Relaxed structures from a DFT study of atomic Si adsorbed on Si-terminated CoSi2(111) precovered with 16.1 Si per nm²

They can include metastable forms and reference structures, such as a clean host or a free molecule. Learned potentials proposed many of the starting structures, and made any amorphous part.

A slab (Co48Si121), relaxed in rev-vdW-DF2 with the first 72 atoms held:
169
Lattice="13.1029 0 0 -6.5515 11.3475 0 0 0 27.5" pbc="T T F"
Si 4.368 0 6
Si 10.919 0 6
Si 1.092 1.891 6
Si 7.643 1.891 6
Si -2.184 3.783 6
Si 4.368 3.783 6
Si 1.092 5.674 6
Si 7.643 5.674 6
Si -2.184 7.565 6
Si 4.368 7.565 6
Si -5.46 9.456 6
Si 1.092 9.456 6
Co 2.184 0 6.772
Co 8.735 0 6.772
Co -1.092 1.891 6.772
Co 5.46 1.891 6.772
Co 2.184 3.783 6.772
Co 8.735 3.783 6.772
Co -1.092 5.674 6.772
Co 5.459 5.674 6.772
Co -4.368 7.565 6.772
Co 2.184 7.565 6.772
Co -1.092 9.456 6.772
Co 5.459 9.456 6.772
Si 0 0 7.544
Si 6.551 0 7.544
Si 3.276 1.891 7.544
Si 9.827 1.891 7.544
Si 0 3.783 7.544
Si 6.551 3.783 7.544
Si -3.276 5.674 7.544
Si 3.276 5.674 7.544
Si 0 7.565 7.544
Si 6.551 7.565 7.544
Si -3.276 9.456 7.544
Si 3.276 9.456 7.544
Si 2.184 0 9.088
Si 8.735 0 9.088
Si -1.092 1.891 9.088
Si 5.46 1.891 9.088
Si 2.184 3.783 9.088
Si 8.735 3.783 9.088
Si -1.092 5.674 9.088
Si 5.459 5.674 9.088
Si -4.368 7.565 9.088
Si 2.184 7.565 9.088
Si -1.092 9.456 9.088
Si 5.459 9.456 9.088
Co 0 0 9.861
Co 6.551 0 9.861
Co 3.276 1.891 9.861
Co 9.827 1.891 9.861
Co 0 3.783 9.861
Co 6.551 3.783 9.861
Co -3.276 5.674 9.861
Co 3.276 5.674 9.861
Co 0 7.565 9.861
Co 6.551 7.565 9.861
Co -3.276 9.456 9.861
Co 3.276 9.456 9.861
Si 4.368 0 10.633
Si 10.919 0 10.633
Si 1.092 1.891 10.633
Si 7.643 1.891 10.633
Si -2.184 3.783 10.633
Si 4.368 3.783 10.633
Si 1.092 5.674 10.633
Si 7.643 5.674 10.633
Si -2.184 7.565 10.633
Si 4.368 7.565 10.633
Si -5.46 9.456 10.633
Si 1.092 9.456 10.633
Si 6.555 0.006 12.173
Si 3.271 1.898 12.176
Si 9.827 1.893 12.179
Si 0.001 3.78 12.18
Si 6.554 3.783 12.179
Si 3.276 5.67 12.18
Si 9.824 5.668 12.173
Si 0.003 7.558 12.173
Si 6.549 7.565 12.18
Si -3.283 9.456 12.173
Si 3.283 9.456 12.176
Si 6.548 11.345 12.18
Co 4.36 0.013 12.941
Co -2.191 7.553 12.941
Co 1.107 9.456 12.941
Co 10.916 0.002 12.952
Co 1.091 1.888 12.95
Co 7.645 1.893 12.954
Co -2.182 3.784 12.951
Co 4.371 3.781 12.952
Co 1.092 5.671 12.953
Co 7.643 5.676 12.951
Co 4.365 7.562 12.95
Co 7.641 9.455 12.953
Si -1.092 9.457 13.635
Si 2.179 -0.001 13.721
Si 8.737 0.004 13.724
Si -1.093 1.891 13.719
Si 5.462 1.895 13.724
Si 2.185 3.778 13.716
Si 8.737 3.786 13.717
Si -1.09 5.67 13.723
Si 5.46 5.673 13.719
Si 2.186 7.56 13.721
Si 8.731 7.565 13.723
Si 5.455 9.455 13.716
Si 4.348 0.02 15.225
Si 7.649 1.901 15.248
Si 1.099 5.649 15.247
Si -2.202 7.533 15.224
Si 1.119 9.449 15.225
Si 7.619 9.45 15.247
Si 1.087 1.88 15.253
Si -2.182 3.778 15.252
Si 4.371 3.775 15.254
Si 7.638 5.673 15.252
Si 4.36 7.555 15.253
Si 4.359 11.346 15.254
Co -1.095 9.452 15.934
Co 5.46 1.883 16.091
Co 12.008 1.887 16.061
Co 2.186 3.768 16.061
Co 8.737 3.785 16.061
Co -1.091 5.67 16.089
Co 5.457 5.669 16.061
Co 2.177 7.556 16.089
Co 8.732 7.564 16.089
Co 5.446 9.451 16.061
Co -4.373 11.337 16.089
Co 2.176 11.343 16.091
Si -0.007 7.569 16.669
Si -3.269 9.452 16.669
Si -0.007 11.336 16.671
Si 3.272 1.888 16.793
Si 9.829 1.896 16.782
Si 0.004 3.77 16.782
Si 6.554 3.787 16.782
Si 3.278 5.66 16.781
Si 9.824 5.668 16.792
Si 6.539 7.562 16.782
Si 3.275 9.451 16.793
Si 6.539 11.343 16.781
Si -1.098 9.445 18.117
Si 2.177 0.032 18.411
Si 5.41 1.897 18.413
Si 12.004 1.877 18.389
Si 2.169 3.78 18.383
Si 8.72 3.757 18.383
Si -1.14 5.638 18.412
Si 5.451 5.661 18.389
Si 8.728 7.505 18.412
Si 2.215 7.575 18.411
Si 5.465 9.442 18.383
Si 2.214 11.307 18.413
Si -0.02 7.569 19.327
Si -3.262 9.441 19.327
Si -0.02 11.312 19.332
Si 9.821 1.877 19.432
Si -0.008 3.764 19.434
Si 6.542 3.77 19.432
Si 3.269 5.656 19.434
Si 6.539 7.549 19.434
Si 6.54 11.333 19.434
Si 3.246 1.91 19.469
Si 9.799 5.625 19.468
Si 3.307 9.44 19.469
Si -1.102 9.438 20.628

A slab (Co48Si121), relaxed in rev-vdW-DF2 with the first 72 atoms held:
169
Lattice="13.1029 0 0 -6.5515 11.3475 0 0 0 27.5" pbc="T T F"
Si 4.368 0 6
Si 10.919 0 6
Si 1.092 1.891 6
Si 7.643 1.891 6
Si -2.184 3.783 6
Si 4.368 3.783 6
Si 1.092 5.674 6
Si 7.643 5.674 6
Si -2.184 7.565 6
Si 4.368 7.565 6
Si -5.46 9.456 6
Si 1.092 9.456 6
Co 2.184 0 6.772
Co 8.735 0 6.772
Co -1.092 1.891 6.772
Co 5.46 1.891 6.772
Co 2.184 3.783 6.772
Co 8.735 3.783 6.772
Co -1.092 5.674 6.772
Co 5.459 5.674 6.772
Co -4.368 7.565 6.772
Co 2.184 7.565 6.772
Co -1.092 9.456 6.772
Co 5.459 9.456 6.772
Si 0 0 7.544
Si 6.551 0 7.544
Si 3.276 1.891 7.544
Si 9.827 1.891 7.544
Si 0 3.783 7.544
Si 6.551 3.783 7.544
Si -3.276 5.674 7.544
Si 3.276 5.674 7.544
Si 0 7.565 7.544
Si 6.551 7.565 7.544
Si -3.276 9.456 7.544
Si 3.276 9.456 7.544
Si 2.184 0 9.088
Si 8.735 0 9.088
Si -1.092 1.891 9.088
Si 5.46 1.891 9.088
Si 2.184 3.783 9.088
Si 8.735 3.783 9.088
Si -1.092 5.674 9.088
Si 5.459 5.674 9.088
Si -4.368 7.565 9.088
Si 2.184 7.565 9.088
Si -1.092 9.456 9.088
Si 5.459 9.456 9.088
Co 0 0 9.861
Co 6.551 0 9.861
Co 3.276 1.891 9.861
Co 9.827 1.891 9.861
Co 0 3.783 9.861
Co 6.551 3.783 9.861
Co -3.276 5.674 9.861
Co 3.276 5.674 9.861
Co 0 7.565 9.861
Co 6.551 7.565 9.861
Co -3.276 9.456 9.861
Co 3.276 9.456 9.861
Si 4.368 0 10.633
Si 10.919 0 10.633
Si 1.092 1.891 10.633
Si 7.643 1.891 10.633
Si -2.184 3.783 10.633
Si 4.368 3.783 10.633
Si 1.092 5.674 10.633
Si 7.643 5.674 10.633
Si -2.184 7.565 10.633
Si 4.368 7.565 10.633
Si -5.46 9.456 10.633
Si 1.092 9.456 10.633
Si 0.01 -0.001 12.171
Si 3.279 1.889 12.177
Si 9.822 1.899 12.171
Si 0.004 3.789 12.182
Si 6.548 3.785 12.177
Si 3.273 5.67 12.177
Si 9.824 5.675 12.177
Si -0.003 7.561 12.177
Si 6.555 7.555 12.182
Si 3.271 9.447 12.17
Si -3.272 9.455 12.177
Si -0.01 11.346 12.182
Co 10.919 0.001 12.92
Co 1.104 1.891 12.948
Co 7.636 1.901 12.947
Co -2.19 3.793 12.948
Co 4.366 3.781 12.945
Co -2.185 7.563 12.945
Co 4.361 7.553 12.947
Co 1.085 9.444 12.947
Co -5.448 9.455 12.947
Co 1.097 5.683 12.965
Co 7.648 5.662 12.966
Co -2.196 11.346 12.966
Si 8.731 -0.001 13.668
Si -1.089 1.896 13.672
Si 5.452 1.89 13.718
Si 2.188 3.787 13.719
Si 8.737 3.776 13.746
Si -1.09 5.679 13.719
Si 5.461 5.667 13.718
Si -4.365 7.558 13.718
Si 2.186 7.569 13.746
Si -1.099 9.454 13.718
Si 5.461 9.452 13.668
Si -4.374 11.346 13.746
Si 1.109 1.901 15.24
Si 7.614 1.896 15.239
Si -2.184 3.802 15.24
Si 4.363 3.776 15.247
Si 4.366 7.53 15.24
Si -2.188 7.558 15.247
Si -5.441 9.433 15.239
Si 1.062 9.438 15.24
Si 4.363 11.34 15.192
Si 7.655 5.64 15.27
Si 1.103 5.693 15.268
Si -2.219 11.341 15.27
Co -1.09 1.894 15.995
Co 5.462 9.441 15.992
Co 2.169 11.342 15.992
Co 5.441 1.887 16.064
Co 8.751 3.743 16.145
Co 2.187 3.788 16.065
Co -1.089 5.68 16.065
Co 5.462 5.654 16.064
Co 8.74 7.547 16.064
Co 2.199 7.591 16.144
Co -1.11 9.449 16.064
Co -4.41 11.341 16.145
Si 9.846 1.848 16.672
Si 0.003 3.788 16.745
Si 6.555 7.551 16.739
Si 3.295 9.49 16.669
Si -0.015 11.344 16.739
Si 6.504 11.342 16.672
Si 3.266 1.895 16.804
Si 6.545 3.768 16.805
Si -3.268 5.667 16.804
Si 3.284 5.671 16.805
Si -0.007 7.571 16.805
Si -3.286 9.443 16.805
Si -1.076 1.918 18.263
Si 5.476 9.4 18.259
Si 2.127 11.335 18.259
Si 5.452 1.879 18.389
Si 2.177 3.767 18.389
Si -1.102 5.659 18.389
Si 5.452 5.661 18.389
Si 8.728 7.551 18.389
Si -1.099 9.444 18.389
Si 8.716 3.781 18.477
Si 2.164 7.534 18.475
Si -4.357 11.331 18.477
Si 9.866 1.792 19.328
Si 3.311 9.52 19.322
Si 6.448 11.331 19.325
Si -0.016 3.755 19.41
Si 6.536 7.564 19.408
Si 0.008 11.334 19.408
Si 3.284 1.897 19.452
Si 6.514 3.772 19.454
Si 3.278 5.633 19.452
Si -3.276 5.681 19.451
Si -0.038 7.547 19.452
Si -3.266 9.418 19.454
Si 4.357 11.325 20.741
